Relaxed structures from a DFT study of these cases, among others:
- the reaction Zr(CH3)* + F* + CH4(g) → Zr(CH3)2* + HF(g) at a top Zr atom (originally bonded to 6 F) on β-ZrF4(-111)
- the reaction Zr(CH3)2* + 2 F* → Zr vacancy + ZrF2(CH3)2(g) at a top Zr atom (originally bonded to 6 F) on β-ZrF4(-111)
- the reaction Zr* + 4 F* → Zr vacancy + ZrF4(g) at a top Zr atom (originally bonded to 6 F) on β-ZrF4(-111)
- the reaction Zr* + 4 F* + 2 CH4(g) → Zr vacancy + ZrF2(CH3)2(g) + 2 HF(g) at a top Zr atom (originally bonded to 6 F) on β-ZrF4(-111)
- the etch reaction ZrF4(s) + 2 CH4(g) → ZrF2(CH3)2(g) + 2 HF(g) of bulk ZrF4 (C2/c)
- the reaction Zr(CH3)* + F* + Al(CH3)3(g) → Zr(CH3)2* + AlF(CH3)2(g) at a top Zr atom (originally bonded to 6 F) on β-ZrF4(-111)
- the reaction Zr* + 4 F* + 2 Al(CH3)3(g) → Zr vacancy + ZrF2(CH3)2(g) + 2 AlF(CH3)2(g) at a top Zr atom (originally bonded to 6 F) on β-ZrF4(-111)
- a top Zr atom (originally bonded to 6 F) carrying 1 CH3 (the surface has 1 F fewer) on β-ZrF4(-111)

They can include metastable forms and reference structures, such as a clean host or a free molecule. Learned potentials proposed many of the starting structures, and made any amorphous part.

A slab (C2F106H6Zr27), relaxed in r2SCAN+rVV10 with the first 40 atoms held:
141
Lattice="12.5928 0 0 -5.6259 14.2797 0 0 0 30" pbc="T T F"
F 6.562 5.092 6
F 6.148 13.282 6.018
F -0.37 8.184 6.238
F 1.135 10.67 6.421
F 6.27 8.835 6.526
F -0.159 4.394 6.559
F 0.443 13.901 6.705
F 3.51 0.959 6.776
F 0.489 1.557 6.794
F 4.364 11.042 6.801
F -3.847 11.376 6.829
F 8.179 2.036 6.931
F 2.119 6.652 6.933
F -2.265 6.295 7.135
F 5.268 2.695 7.272
Zr 12.093 0.12 7.498
Zr 0.02 9.569 7.461
F -1.667 10.677 7.642
F 10.385 1.208 7.726
Zr 5.885 4.556 7.659
F 4.163 5.598 7.713
Zr 5.387 9.849 7.846
Zr 4.942 0.502 7.925
Zr -1.109 5.087 8.024
F 9.955 3.728 8.215
F 3.912 8.376 8.154
F -2.123 13.208 8.306
F -4.617 13.315 8.34
F 6.993 10.913 8.529
F 7.528 3.866 8.616
F 1.436 8.527 8.563
Zr -3.421 11.593 8.655
F 5.202 13.104 8.728
Zr 8.681 2.07 8.759
F 0.542 6.084 8.799
Zr 2.582 6.747 8.757
F -1.248 8.412 8.835
F 6.688 1.378 8.873
F 6.454 6.139 8.859
F 0.396 10.797 9.154
F 6.267 8.568 9.31
F -0.129 1.004 9.43
F -0.279 3.624 9.357
F -3.406 9.596 9.39
F 8.795 0.068 9.483
F 0.052 13.426 9.48
F 4.033 1.586 9.558
F 5.044 4.001 9.567
F 4.361 10.833 9.566
F 2.657 4.79 9.651
F -1.934 6.103 9.761
F 10.353 2.137 10.139
F 4.335 6.819 10.085
F 8.301 7.254 10.114
F -1.799 11.538 10.123
F 2.116 12.169 10.347
F 1.731 2.555 10.407
Zr -2.42 8.009 10.418
Zr 4.055 12.693 10.393
F -4.401 11.83 10.633
Zr 3.629 3.211 10.739
Zr 6.27 7.118 10.72
F 7.916 2.601 10.78
F 1.843 7.221 10.795
Zr 0.08 11.944 10.864
Zr -0.308 2.328 10.972
F -0.48 8.084 11.142
F 5.933 12.615 11.102
F 6.787 5.143 11.227
F 0.974 10.028 11.542
F 5.769 9.012 11.568
F 5.571 2.786 11.668
F -0.837 4.281 11.66
F 0.202 0.391 11.752
F -3.157 13.477 11.837
F -2.649 9.321 11.899
F -0.728 13.651 11.854
F 3.917 14.064 11.919
F 9.222 4.306 12.013
F 3.576 4.654 12.104
F -2.52 6.729 12.107
F 3.239 8.841 12.13
F 3.918 11.313 12.133
F 3.382 1.729 12.16
F 5.09 6.691 12.44
F 7.515 7.388 12.402
F -1.066 11.218 12.393
Zr 7.544 12.719 12.417
F 10.818 2 12.457
Zr 7.316 3.583 12.477
Zr 1.121 8.159 12.47
F 0.802 2.647 12.715
F 1.259 12.344 12.677
F -0.09 6.535 13.054
F 6.323 11.125 13.112
Zr 4.802 9.629 13.234
F -3.783 11.253 13.244
Zr -1.801 5.116 13.27
Zr 3.565 0.061 13.409
F 8.199 1.966 13.357
F 2.368 6.72 13.405
F -0.607 8.907 13.616
F 5.597 4.172 13.682
F 5.822 13.547 13.653
F 7.836 5.181 13.781
Zr 10.076 0.764 13.918
F -4.187 13.781 13.946
F 1.82 9.567 13.974
Zr -2.03 10.364 13.999
Zr 4.093 5.701 14.071
F 5.264 0.486 14.168
F -3.446 8.811 14.235
F 6.52 8.871 14.212
F 3.099 13.358 14.215
F 9.949 3.713 14.32
F -0.262 4.374 14.331
F -1.98 12.543 14.334
F 2.821 4.086 14.384
F 4.162 8.144 14.375
Zr 7.84 7.208 14.503
Zr 1.957 11.624 14.465
F 2.808 1.514 14.62
F 9.837 6.395 14.605
F 11.807 1.647 14.677
F 3.903 10.833 14.663
F 0.014 11.161 14.7
F 5.972 6.401 14.834
Zr 1.091 2.778 15.001
F 9.457 1.093 15.656
F 3.688 5.963 15.883
F -2.2 10.361 15.869
H 0.967 0.331 16.306
H 1.177 5.273 16.275
F 1.912 12.066 16.28
F 7.934 7.41 16.363
C 1.091 4.25 16.647
C 1.021 1.353 16.697
H 0.14 4.149 17.182
H 1.92 1.441 17.315
H 0.147 1.527 17.33
H 1.901 4.067 17.359

A slab (C2F106H6Zr27), relaxed in r2SCAN+rVV10 with the first 40 atoms held:
141
Lattice="12.5928 0 0 -5.6259 14.2797 0 0 0 30" pbc="T T F"
F 6.562 5.092 6
F 6.148 13.282 6.018
F -0.37 8.184 6.238
F 1.135 10.67 6.421
F 6.27 8.835 6.526
F -0.159 4.394 6.559
F 0.443 13.901 6.705
F 3.51 0.959 6.776
F 0.489 1.557 6.794
F 4.364 11.042 6.801
F -3.847 11.376 6.829
F 8.179 2.036 6.931
F 2.119 6.652 6.933
F -2.265 6.295 7.135
F 5.268 2.695 7.272
Zr 12.093 0.12 7.498
Zr 0.02 9.569 7.461
F -1.667 10.677 7.642
F 10.385 1.208 7.726
Zr 5.885 4.556 7.659
F 4.163 5.598 7.713
Zr 5.387 9.849 7.846
Zr 4.942 0.502 7.925
Zr -1.109 5.087 8.024
F 9.955 3.728 8.215
F 3.912 8.376 8.154
F -2.123 13.208 8.306
F -4.617 13.315 8.34
F 6.993 10.913 8.529
F 7.528 3.866 8.616
F 1.436 8.527 8.563
Zr -3.421 11.593 8.655
F 5.202 13.104 8.728
Zr 8.681 2.07 8.759
F 0.542 6.084 8.799
Zr 2.582 6.747 8.757
F -1.248 8.412 8.835
F 6.688 1.378 8.873
F 6.454 6.139 8.859
F 0.396 10.797 9.154
F 6.292 8.606 9.322
F 8.806 0.08 9.43
F -0.327 3.628 9.414
F -3.414 9.604 9.38
F -0.172 0.999 9.477
F 4.006 1.594 9.546
F 4.365 10.814 9.513
F 0.041 13.411 9.472
F 5.005 4.012 9.558
F 2.639 4.798 9.669
F -1.971 6.061 9.752
F 4.329 6.826 10.07
F 8.291 7.259 10.099
F -1.777 11.544 10.185
F 2.123 12.136 10.191
F 10.336 2.114 10.274
Zr 4.052 12.663 10.337
Zr -2.428 7.982 10.405
F 1.692 2.562 10.462
F -4.303 12.056 10.595
Zr 6.25 7.155 10.704
F 7.911 2.609 10.787
Zr 3.615 3.194 10.769
F 1.865 7.254 10.823
Zr 0.118 11.908 10.851
Zr -0.331 2.325 11.026
F -0.503 7.823 11.149
F 5.906 12.828 11.121
F 6.839 5.188 11.182
F 0.753 9.912 11.446
F 5.576 2.857 11.611
F 5.582 9 11.564
F -0.871 4.248 11.754
F -2.523 9.374 11.789
F 0.296 0.486 11.857
F -0.492 13.75 11.859
F 3.581 14.017 11.862
F 4.008 11.328 11.957
F 9.243 4.235 12.081
F -2.593 6.699 12.125
F 3.46 1.725 12.182
F 3.497 4.635 12.155
F 3.071 8.964 12.225
F -3.105 13.644 12.303
F 5.085 6.657 12.407
F 7.459 7.493 12.365
Zr 7.273 3.655 12.451
Zr 1.031 8.15 12.505
F 1.444 12.083 12.527
Zr 7.553 12.784 12.484
F -0.988 11.402 12.553
F 10.904 1.902 12.708
F 0.846 2.739 12.781
F -3.78 11.19 13.029
F 6.263 11.186 13.094
F -0.15 6.504 13.226
Zr 4.717 9.747 13.245
Zr -1.846 5.144 13.349
F 8.084 2 13.39
F 2.326 6.691 13.414
Zr 4.095 0.085 13.539
F -0.774 8.896 13.545
F 5.643 4.277 13.619
F 5.546 13.648 13.567
F 7.845 5.295 13.715
Zr 9.676 0.619 13.758
F 5.361 1.463 13.984
F 9.096 8.802 14.037
F 1.524 9.611 13.992
Zr -2.146 10.418 14.004
Zr 4.116 5.789 14.065
F 6.454 8.939 14.202
F 4.13 8.164 14.316
F -4.722 13.266 14.288
F -0.277 4.264 14.392
F 3.583 10.945 14.449
F -2.155 12.63 14.442
F 0.208 13.311 14.426
F 2.78 13.439 14.362
F 9.89 3.816 14.454
F 3.185 3.963 14.512
Zr 7.808 7.289 14.475
F 2.741 1.239 14.603
Zr 1.495 11.688 14.589
F 9.815 6.463 14.655
Zr 1.329 2.946 14.868
F 5.956 6.449 14.854
F -0.319 10.902 15.043
F 9.949 1.149 15.535
H 0.176 0.533 15.656
F -2.716 10.406 15.799
F 3.64 6.093 15.856
C 0.398 1.468 16.178
H 1.421 5.361 16.322
F 7.915 7.554 16.326
F 1.898 11.846 16.416
H -0.517 1.871 16.62
C 1.321 4.31 16.6
H 1.092 1.226 16.991
H 0.394 4.186 17.166
H 2.165 4.06 17.255

A slab (C2F106H6Zr27), relaxed in r2SCAN+rVV10 with the first 40 atoms held:
141
Lattice="12.5928 0 0 -5.6259 14.2797 0 0 0 30" pbc="T T F"
F 6.562 5.092 6
F 6.148 13.282 6.018
F -0.37 8.184 6.238
F 1.135 10.67 6.421
F 6.27 8.835 6.526
F -0.159 4.394 6.559
F 0.443 13.901 6.705
F 3.51 0.959 6.776
F 0.489 1.557 6.794
F 4.364 11.042 6.801
F -3.847 11.376 6.829
F 8.179 2.036 6.931
F 2.119 6.652 6.933
F -2.265 6.295 7.135
F 5.268 2.695 7.272
Zr 12.093 0.12 7.498
Zr 0.02 9.569 7.461
F -1.667 10.677 7.642
F 10.385 1.208 7.726
Zr 5.885 4.556 7.659
F 4.163 5.598 7.713
Zr 5.387 9.849 7.846
Zr 4.942 0.502 7.925
Zr -1.109 5.087 8.024
F 9.955 3.728 8.215
F 3.912 8.376 8.154
F -2.123 13.208 8.306
F -4.617 13.315 8.34
F 6.993 10.913 8.529
F 7.528 3.866 8.616
F 1.436 8.527 8.563
Zr -3.421 11.593 8.655
F 5.202 13.104 8.728
Zr 8.681 2.07 8.759
F 0.542 6.084 8.799
Zr 2.582 6.747 8.757
F -1.248 8.412 8.835
F 6.688 1.378 8.873
F 6.454 6.139 8.859
F 0.396 10.797 9.154
F 6.251 8.59 9.347
F -0.112 1.052 9.395
F -0.282 3.647 9.38
F -3.428 9.631 9.408
F 8.811 0.096 9.539
F 4.355 10.811 9.515
F 0.046 13.427 9.501
F 4.019 1.569 9.552
F 5.008 3.997 9.551
F 2.647 4.791 9.662
F -1.962 6.1 9.751
F 10.353 2.146 10.149
F 4.324 6.817 10.086
F 8.281 7.286 10.134
F -1.782 11.514 10.142
F 2.142 12.141 10.182
F 1.726 2.539 10.444
Zr -2.426 8.003 10.432
Zr 4.063 12.658 10.378
Zr 6.24 7.127 10.741
F -4.166 12.172 10.703
F 7.929 2.619 10.8
Zr 3.629 3.179 10.762
F 1.835 7.249 10.816
Zr 0.111 11.898 10.835
Zr -0.327 2.334 10.975
F 6.013 12.385 10.998
F -0.502 7.995 11.159
F 6.798 5.158 11.252
F 0.873 9.976 11.446
F 5.587 2.837 11.605
F 5.675 9.002 11.621
F 0.033 0.324 11.67
F -0.829 4.282 11.693
F -0.775 13.682 11.839
F -2.64 9.379 11.864
F 4.102 14.001 11.929
F 3.954 11.303 12.008
F 9.221 4.304 12.092
F 3.508 4.631 12.123
F -2.531 6.725 12.11
F 3.475 1.675 12.179
F 3.15 8.875 12.182
F 7.476 7.406 12.412
Zr 7.444 12.718 12.417
F 10.807 2.025 12.49
Zr 7.3 3.579 12.506
F 5.035 6.681 12.451
Zr 1.08 8.182 12.502
F -1.029 11.321 12.48
F 1.377 12.261 12.476
F 0.798 2.543 12.723
F -3.53 13.852 12.855
F -0.116 6.555 13.154
F 6.263 11.166 13.196
Zr -1.783 5.125 13.319
Zr 4.702 9.685 13.288
F -3.838 11.332 13.258
F 8.273 1.972 13.362
F 2.345 6.72 13.419
Zr 4.172 0.177 13.597
F 5.565 4.213 13.649
F -0.723 8.917 13.592
F 5.991 13.591 13.74
F 7.787 5.186 13.819
Zr 10.069 0.783 13.948
F 5.487 1.546 13.911
F 1.635 9.724 13.896
Zr -2.087 10.414 14.032
Zr 4.054 5.668 14.061
F 9.09 8.827 14.176
F 6.449 8.887 14.223
F 3.078 13.449 14.203
F -0.21 4.316 14.302
F 9.969 3.764 14.414
F 2.854 3.969 14.407
F 4.067 8.232 14.437
F -2.041 12.674 14.432
F 0.331 13.457 14.416
Zr 7.787 7.23 14.507
F 3.685 10.968 14.525
Zr 1.661 11.834 14.532
F 9.795 6.421 14.601
F 2.88 1.31 14.678
F 11.812 1.648 14.697
F 5.903 6.431 14.837
F -0.184 11.017 14.9
Zr 1.142 2.679 14.974
F 9.48 1.139 15.688
F 3.612 5.937 15.865
F -2.511 10.451 15.862
H 0.987 0.178 16.168
H 1.174 5.13 16.329
F 7.894 7.445 16.365
F 1.923 12.033 16.374
C 1.043 1.181 16.612
C 1.076 4.095 16.661
H 1.938 1.222 17.239
H 0.163 1.324 17.243
H 0.105 3.973 17.156
H 1.859 3.884 17.395

A slab (C2F106H6Zr27), relaxed in r2SCAN+rVV10 with the first 40 atoms held:
141
Lattice="12.5928 0 0 -5.6259 14.2797 0 0 0 30" pbc="T T F"
F 6.562 5.092 6
F 6.148 13.282 6.018
F -0.37 8.184 6.238
F 1.135 10.67 6.421
F 6.27 8.835 6.526
F -0.159 4.394 6.559
F 0.443 13.901 6.705
F 3.51 0.959 6.776
F 0.489 1.557 6.794
F 4.364 11.042 6.801
F -3.847 11.376 6.829
F 8.179 2.036 6.931
F 2.119 6.652 6.933
F -2.265 6.295 7.135
F 5.268 2.695 7.272
Zr 12.093 0.12 7.498
Zr 0.02 9.569 7.461
F -1.667 10.677 7.642
F 10.385 1.208 7.726
Zr 5.885 4.556 7.659
F 4.163 5.598 7.713
Zr 5.387 9.849 7.846
Zr 4.942 0.502 7.925
Zr -1.109 5.087 8.024
F 9.955 3.728 8.215
F 3.912 8.376 8.154
F -2.123 13.208 8.306
F -4.617 13.315 8.34
F 6.993 10.913 8.529
F 7.528 3.866 8.616
F 1.436 8.527 8.563
Zr -3.421 11.593 8.655
F 5.202 13.104 8.728
Zr 8.681 2.07 8.759
F 0.542 6.084 8.799
Zr 2.582 6.747 8.757
F -1.248 8.412 8.835
F 6.688 1.378 8.873
F 6.454 6.139 8.859
F 0.396 10.797 9.154
F -0.293 3.58 9.335
F 6.207 8.554 9.38
F -3.428 9.603 9.385
F 0.075 13.394 9.415
F 8.823 0.108 9.489
F -0.233 0.928 9.502
F 3.99 1.588 9.529
F 4.923 4.046 9.493
F 4.404 10.835 9.539
F 2.559 4.779 9.619
F -1.982 6.103 9.761
F 4.311 6.76 10.086
F -1.759 11.521 10.146
F 10.304 2.201 10.186
F 8.268 7.288 10.165
F 2.169 12.149 10.201
F 1.666 2.47 10.41
Zr -2.44 8.033 10.389
Zr 4.104 12.695 10.398
F -4.223 12.067 10.63
Zr 3.539 3.211 10.705
Zr 6.228 7.043 10.76
F 1.858 7.257 10.808
Zr 0.142 11.924 10.817
Zr -0.351 2.306 10.99
F 7.877 2.58 10.953
F 5.999 12.706 11.103
F -0.507 7.92 11.168
F 6.81 5.077 11.354
F 0.862 9.957 11.399
F 5.467 2.942 11.467
F -0.876 4.307 11.584
F 5.67 8.89 11.667
F -0.485 13.755 11.763
F 0.259 0.463 11.881
F -2.566 9.37 11.852
F 3.826 14.068 11.917
F 4.034 11.322 12.007
F 3.348 4.641 12.101
F -2.602 6.797 12.102
F 3.47 1.758 12.16
F 3.14 8.941 12.177
F -3.035 13.702 12.317
F 9.246 4.207 12.439
F 4.984 6.588 12.45
F 10.82 1.983 12.527
F 7.45 7.28 12.454
Zr 1.114 8.24 12.466
F -0.991 11.341 12.476
F 1.415 12.165 12.501
Zr -4.993 12.784 12.526
Zr 7.073 3.37 12.643
F 0.761 2.768 12.728
Zr -1.771 5.242 13.143
F -0.112 6.422 13.137
F 6.372 11.09 13.106
F -3.723 11.204 13.123
Zr 4.759 9.746 13.281
F 2.289 6.785 13.429
Zr 4.219 0.167 13.459
F 5.815 1.614 13.474
F 8.371 2.044 13.55
F -0.682 8.835 13.572
F 5.638 13.418 13.579
F 5.318 4.125 13.702
Zr 10.043 0.666 13.93
F 1.604 9.729 13.904
F 7.575 4.977 13.955
Zr -2.086 10.351 13.972
Zr 3.948 5.656 14.051
F 9.157 8.629 14.18
F 6.493 8.838 14.263
F -2.01 12.753 14.349
F -4.618 13.385 14.287
F 2.956 13.456 14.285
F -0.941 3.995 14.395
F 2.686 3.991 14.406
F 4.086 8.286 14.397
F 0.32 13.515 14.397
Zr 7.703 7.129 14.532
F 3.655 10.988 14.503
F 3.005 1.321 14.573
F 9.671 6.129 14.576
Zr 1.622 11.827 14.557
F 11.916 1.431 14.657
F 5.794 6.4 14.856
F -0.242 11.011 14.889
Zr 1.076 2.614 14.951
F 9.617 1.092 15.717
F 3.474 5.965 15.843
F -2.62 10.475 15.765
H 0.73 5.17 16.002
H 1.373 0.23 16.357
F 7.894 7.285 16.39
F 1.855 11.961 16.414
C 0.799 4.182 16.468
C 1.289 1.27 16.678
H -0.119 3.991 17.033
H 2.188 1.539 17.245
H 1.644 4.193 17.161
H 0.423 1.369 17.338
